Relaxed point defects in FeNi7 (Fm-3m)

Each is one defect in a periodic cell, named by the atoms that it adds and removes. Nearby atoms may have rearranged, and its site needn't be the most stable one. Unless it was free, the lattice is the bulk crystal's, which may come from another functional.

One interstitial N atom (Fe8NNi56, net moment 62.5 μB), relaxed in r2SCAN with the lattice free:
65
Lattice="-7.0268 0 7.0113 0 7.0113 7.0113 0 7.0113 -7.0113" pbc="T T T"
Ni -1.75 7.005 -5.256
Ni -1.75 5.254 -3.505
Fe -3.503 7.005 -3.505
Ni -1.75 8.755 -3.505
Ni -3.506 5.25 -1.75
Ni -1.75 7.005 -1.754
Ni -3.506 8.759 -1.75
Ni -1.751 3.51 -1.743
Ni -5.241 7.005 -1.742
Ni -1.751 10.499 -1.743
Ni -1.751 1.756 0.012
Fe -3.508 3.499 0.001
Ni -5.263 5.25 0.001
Ni -1.751 5.242 -0.011
Fe -7.013 7.005 0.008
Ni -3.516 7.005 -0.013
Ni -5.263 8.76 0.001
Ni -1.751 8.767 -0.011
Fe -3.508 10.51 0.001
Ni -1.751 12.253 0.012
Ni -1.751 3.488 1.744
Ni -3.53 5.234 1.736
Ni -5.273 7.005 1.743
Ni -1.766 7.005 1.663
Ni -3.53 8.775 1.736
Ni -1.751 10.521 1.744
Ni -3.506 1.748 1.752
Ni -5.263 3.499 1.751
Ni -7.019 5.252 1.754
Ni -7.019 8.757 1.754
Ni -5.263 10.51 1.751
Ni -3.506 12.261 1.752
Ni -5.241 1.757 3.506
Fe -7.013 3.506 3.506
Ni -3.516 3.485 3.506
Ni -5.273 5.241 3.506
Ni -1.766 5.161 3.506
Ni -7.019 7.005 3.506
Fe -3.604 7.005 3.506
N -1.693 7.005 3.506
Ni -5.273 8.768 3.506
Ni -1.766 8.848 3.506
Fe -7.013 10.503 3.506
Ni -3.516 10.524 3.506
Ni -5.241 12.252 3.506
Ni -6.996 1.772 5.285
Ni -5.263 3.499 5.261
Ni -3.53 5.234 5.277
Ni -7.019 5.252 5.259
Ni -5.273 7.005 5.27
Ni -1.766 7.005 5.35
Ni -7.019 8.757 5.259
Ni -3.53 8.775 5.277
Ni -5.263 10.51 5.261
Ni -6.996 12.237 5.285
Ni -7.018 3.499 7.012
Ni -5.263 5.25 7.012
Fe -7.013 7.005 7.005
Ni -3.516 7.005 7.026
Ni -5.263 8.76 7.012
Ni -7.018 10.51 7.012
Ni -6.996 5.226 8.739
Ni -6.996 8.783 8.739
Ni -5.241 7.005 8.754
Ni -6.916 7.005 10.518
